Relaxed structures from a DFT study of SiH2Cl2 adsorbed on Sc/Si-terminated ScSi(010) (axes c < a < b)

They can include metastable forms and reference structures, such as a clean host or a free molecule. Learned potentials proposed many of the starting structures, and made any amorphous part.

A slab (Cl2H2Sc32Si33), relaxed in rev-vdW-DF2 with the first 32 atoms held:
69
Lattice="10.8048 0 0 -0.896 10.7675 0 0 0 25" pbc="T T F"
Sc 0.619 0.673 6
Sc 6.022 0.673 6
Sc 3.096 3.365 6
Sc 8.499 3.365 6
Sc 0.171 6.057 6
Sc 5.574 6.057 6
Sc 2.648 8.749 6
Sc 8.051 8.749 6
Si 3.321 0.673 6.562
Si 8.723 0.673 6.562
Si 0.395 3.365 6.562
Si 5.798 3.365 6.562
Si 2.873 6.057 6.562
Si 8.275 6.057 6.562
Si -0.053 8.749 6.562
Si 5.35 8.749 6.562
Si 4.559 2.019 8.182
Si 9.961 2.019 8.182
Si 1.634 4.711 8.182
Si 7.036 4.711 8.182
Si 4.111 7.403 8.182
Si 9.514 7.403 8.182
Si 1.186 10.095 8.182
Si 6.588 10.095 8.182
Sc 1.858 2.019 8.744
Sc 7.26 2.019 8.744
Sc 4.335 4.711 8.744
Sc 9.738 4.711 8.744
Sc 1.41 7.403 8.744
Sc 6.812 7.403 8.744
Sc 3.887 10.095 8.744
Sc 9.289 10.095 8.744
Sc 4.563 2.036 10.932
Sc 9.958 2.002 10.932
Sc 1.622 4.709 10.935
Sc 7.021 4.705 10.93
Sc 4.113 7.415 10.933
Sc 9.514 7.391 10.933
Sc 1.198 10.097 10.935
Sc 6.605 10.101 10.93
Si 1.858 2.019 11.495
Si 7.26 2.019 11.495
Si 4.317 4.728 11.518
Si 9.732 4.704 11.479
Si 6.813 7.403 11.487
Si 3.895 10.102 11.479
Si 9.308 10.078 11.517
Si 1.411 7.403 11.568
Si 0.626 0.668 13.143
Si 3.09 3.37 13.143
Si 0.13 6.005 13.134
Si 5.579 6.064 13.128
Si 8.048 8.743 13.13
Si 2.692 8.801 13.133
Si 6.025 0.677 13.151
Si 8.496 3.362 13.151
Sc 3.327 0.689 13.586
Sc 8.725 0.67 13.586
Sc 0.389 3.35 13.586
Sc 5.796 3.37 13.587
Sc 8.264 6.054 13.586
Sc 5.362 8.753 13.587
Sc 2.846 6.096 13.762
Sc -0.024 8.71 13.758
Si 1.423 7.396 16.013
Cl 3.378 5.844 16.156
Cl -0.528 8.943 16.158
H 0.662 6.447 16.89
H 2.187 8.344 16.886

A slab (Cl2H2Sc32Si33), relaxed in rev-vdW-DF2 with the first 32 atoms held:
69
Lattice="10.8048 0 0 -0.896 10.7675 0 0 0 25" pbc="T T F"
Sc 0.619 0.673 6
Sc 6.022 0.673 6
Sc 3.096 3.365 6
Sc 8.499 3.365 6
Sc 0.171 6.057 6
Sc 5.574 6.057 6
Sc 2.648 8.749 6
Sc 8.051 8.749 6
Si 3.321 0.673 6.562
Si 8.723 0.673 6.562
Si 0.395 3.365 6.562
Si 5.798 3.365 6.562
Si 2.873 6.057 6.562
Si 8.275 6.057 6.562
Si -0.053 8.749 6.562
Si 5.35 8.749 6.562
Si 4.559 2.019 8.182
Si 9.961 2.019 8.182
Si 1.634 4.711 8.182
Si 7.036 4.711 8.182
Si 4.111 7.403 8.182
Si 9.514 7.403 8.182
Si 1.186 10.095 8.182
Si 6.588 10.095 8.182
Sc 1.858 2.019 8.744
Sc 7.26 2.019 8.744
Sc 4.335 4.711 8.744
Sc 9.738 4.711 8.744
Sc 1.41 7.403 8.744
Sc 6.812 7.403 8.744
Sc 3.887 10.095 8.744
Sc 9.289 10.095 8.744
Sc 4.563 2.021 10.942
Sc 7.043 4.705 10.934
Sc 4.107 7.409 10.933
Sc 9.52 7.404 10.927
Sc 1.193 10.088 10.896
Sc 9.964 2.017 10.957
Sc 1.631 4.712 10.959
Sc 6.585 10.106 10.967
Si 1.865 2.03 11.481
Si 7.244 2.002 11.532
Si 4.314 4.709 11.492
Si 9.757 4.724 11.531
Si 1.407 7.387 11.497
Si 6.813 7.423 11.478
Si 3.903 10.104 11.506
Si 9.279 10.084 11.481
Si 0.675 0.623 13.022
Si 5.602 6.031 13.02
Si 8.475 3.397 13.109
Si 2.609 8.784 13.055
Si 6.036 0.636 13.202
Si 3.046 3.387 13.175
Si 0.217 6.042 13.193
Si 8.025 8.779 13.16
Sc 3.311 0.674 13.58
Sc 5.748 3.36 13.623
Sc 8.279 6.101 13.6
Sc -0.054 8.751 13.575
Sc 8.825 0.724 13.756
Sc 0.332 3.24 13.772
Sc 2.977 6.159 13.757
Sc 5.262 8.638 13.759
Si 7.622 4.044 15.38
H 8.042 5.566 15.53
Cl 10.178 1.686 15.72
Cl 4.117 7.4 15.738
H 8.54 3.595 16.473

A slab (Cl2H2Sc32Si33), relaxed in rev-vdW-DF2 with the first 32 atoms held:
69
Lattice="10.8048 0 0 -0.896 10.7675 0 0 0 25" pbc="T T F"
Sc 0.619 0.673 6
Sc 6.022 0.673 6
Sc 3.096 3.365 6
Sc 8.499 3.365 6
Sc 0.171 6.057 6
Sc 5.574 6.057 6
Sc 2.648 8.749 6
Sc 8.051 8.749 6
Si 3.321 0.673 6.562
Si 8.723 0.673 6.562
Si 0.395 3.365 6.562
Si 5.798 3.365 6.562
Si 2.873 6.057 6.562
Si 8.275 6.057 6.562
Si -0.053 8.749 6.562
Si 5.35 8.749 6.562
Si 4.559 2.019 8.182
Si 9.961 2.019 8.182
Si 1.634 4.711 8.182
Si 7.036 4.711 8.182
Si 4.111 7.403 8.182
Si 9.514 7.403 8.182
Si 1.186 10.095 8.182
Si 6.588 10.095 8.182
Sc 1.858 2.019 8.744
Sc 7.26 2.019 8.744
Sc 4.335 4.711 8.744
Sc 9.738 4.711 8.744
Sc 1.41 7.403 8.744
Sc 6.812 7.403 8.744
Sc 3.887 10.095 8.744
Sc 9.289 10.095 8.744
Sc 4.559 2.02 10.939
Sc 9.96 2.019 10.94
Sc 1.635 4.71 10.937
Sc 7.039 4.713 10.941
Sc 4.112 7.405 10.94
Sc 9.514 7.403 10.939
Sc 1.185 10.092 10.941
Sc 6.588 10.095 10.941
Si 1.86 2.019 11.499
Si 7.257 2.02 11.501
Si 4.335 4.709 11.499
Si 9.737 4.708 11.495
Si 1.413 7.403 11.495
Si 6.812 7.401 11.493
Si 3.886 10.099 11.501
Si 9.291 10.095 11.494
Si 3.094 3.368 13.146
Si 0.622 0.672 13.157
Si 6.023 0.672 13.157
Si 8.5 3.364 13.157
Si 0.171 6.058 13.158
Si 5.575 6.055 13.157
Si 2.65 8.748 13.157
Si 8.053 8.747 13.159
Sc 3.319 0.673 13.605
Sc 8.729 0.668 13.569
Sc 0.394 3.368 13.571
Sc 5.798 3.367 13.605
Sc 2.87 6.058 13.571
Sc 8.275 6.056 13.575
Sc -0.051 8.749 13.575
Sc 5.355 8.743 13.569
H 6.274 0.452 16.432
Cl 3.358 0.797 16.357
Cl 5.683 3.328 16.358
Si 5.267 1.377 17.003
H 5.197 1.439 18.487

A slab (Cl2H2Sc32Si33), relaxed in rev-vdW-DF2 with the first 32 atoms held:
69
Lattice="10.8048 0 0 -0.896 10.7675 0 0 0 25" pbc="T T F"
Sc 0.619 0.673 6
Sc 6.022 0.673 6
Sc 3.096 3.365 6
Sc 8.499 3.365 6
Sc 0.171 6.057 6
Sc 5.574 6.057 6
Sc 2.648 8.749 6
Sc 8.051 8.749 6
Si 3.321 0.673 6.562
Si 8.723 0.673 6.562
Si 0.395 3.365 6.562
Si 5.798 3.365 6.562
Si 2.873 6.057 6.562
Si 8.275 6.057 6.562
Si -0.053 8.749 6.562
Si 5.35 8.749 6.562
Si 4.559 2.019 8.182
Si 9.961 2.019 8.182
Si 1.634 4.711 8.182
Si 7.036 4.711 8.182
Si 4.111 7.403 8.182
Si 9.514 7.403 8.182
Si 1.186 10.095 8.182
Si 6.588 10.095 8.182
Sc 1.858 2.019 8.744
Sc 7.26 2.019 8.744
Sc 4.335 4.711 8.744
Sc 9.738 4.711 8.744
Sc 1.41 7.403 8.744
Sc 6.812 7.403 8.744
Sc 3.887 10.095 8.744
Sc 9.289 10.095 8.744
Sc 4.567 2.018 10.941
Sc 1.617 4.73 10.942
Sc 7.033 4.684 10.944
Sc 4.093 7.41 10.944
Sc 9.518 7.386 10.913
Sc 1.211 10.114 10.934
Sc 6.582 10.088 10.926
Sc 9.957 2.036 10.95
Si 1.853 2.033 11.488
Si 7.272 2.006 11.533
Si 4.327 4.717 11.49
Si 9.72 4.714 11.538
Si 1.4 7.419 11.525
Si 6.787 7.364 11.451
Si 3.894 10.091 11.514
Si 9.312 10.112 11.467
Si 8.07 8.689 12.926
Si 0.634 0.715 13.141
Si 6.007 0.68 13.143
Si 5.558 6.059 13.129
Si 3.086 3.375 13.154
Si 8.491 3.353 13.209
Si 0.157 6.071 13.168
Si 2.668 8.758 13.184
Sc 3.314 0.685 13.588
Sc 0.396 3.374 13.604
Sc 5.777 3.374 13.591
Sc 2.872 6.06 13.595
Sc -0.099 8.8 13.648
Sc 8.706 0.5 13.721
Sc 8.239 6.121 13.714
Sc 5.445 8.781 13.661
H 7.045 9.959 15.126
Si 8.701 9.389 15.467
H -0.678 8.596 15.567
Cl 7.728 7.386 16.032
Cl 8.838 10.193 17.44

A slab (Cl2H2Sc32Si33), relaxed in rev-vdW-DF2 with the first 32 atoms held:
69
Lattice="10.8048 0 0 -0.896 10.7675 0 0 0 25" pbc="T T F"
Sc 0.619 0.673 6
Sc 6.022 0.673 6
Sc 3.096 3.365 6
Sc 8.499 3.365 6
Sc 0.171 6.057 6
Sc 5.574 6.057 6
Sc 2.648 8.749 6
Sc 8.051 8.749 6
Si 3.321 0.673 6.562
Si 8.723 0.673 6.562
Si 0.395 3.365 6.562
Si 5.798 3.365 6.562
Si 2.873 6.057 6.562
Si 8.275 6.057 6.562
Si -0.053 8.749 6.562
Si 5.35 8.749 6.562
Si 4.559 2.019 8.182
Si 9.961 2.019 8.182
Si 1.634 4.711 8.182
Si 7.036 4.711 8.182
Si 4.111 7.403 8.182
Si 9.514 7.403 8.182
Si 1.186 10.095 8.182
Si 6.588 10.095 8.182
Sc 1.858 2.019 8.744
Sc 7.26 2.019 8.744
Sc 4.335 4.711 8.744
Sc 9.738 4.711 8.744
Sc 1.41 7.403 8.744
Sc 6.812 7.403 8.744
Sc 3.887 10.095 8.744
Sc 9.289 10.095 8.744
Sc 4.57 1.991 10.922
Sc 9.962 2.043 10.928
Sc 7.034 4.702 10.925
Sc 4.099 7.383 10.94
Sc 6.587 10.097 10.925
Sc 1.635 4.711 10.958
Sc 9.518 7.423 10.969
Sc 1.187 10.093 10.956
Si 1.861 2.02 11.463
Si 7.268 2.016 11.504
Si 4.34 4.693 11.479
Si 9.728 4.717 11.525
Si 1.412 7.421 11.514
Si 6.806 7.41 11.49
Si 3.89 10.074 11.51
Si 9.287 10.119 11.498
Si 3.156 3.275 13.03
Si 0.581 0.774 13.071
Si 5.543 6.037 13.139
Si 0.136 6.114 13.113
Si 2.698 8.681 13.106
Si 8.063 8.78 13.138
Si 6.012 0.654 13.159
Si 8.517 3.362 13.172
Sc 8.718 0.685 13.589
Sc 5.803 3.345 13.588
Sc 8.224 6.066 13.602
Sc 5.368 8.728 13.594
Sc 3.259 0.586 13.746
Sc 2.836 5.927 13.741
Sc 0.51 3.467 13.765
Sc 0.031 8.915 13.799
Si -0.565 6.827 15.386
H 8.744 6.323 15.524
Cl 2.003 4.529 15.715
Cl 1.328 10.318 15.763
H -0.076 5.931 16.48
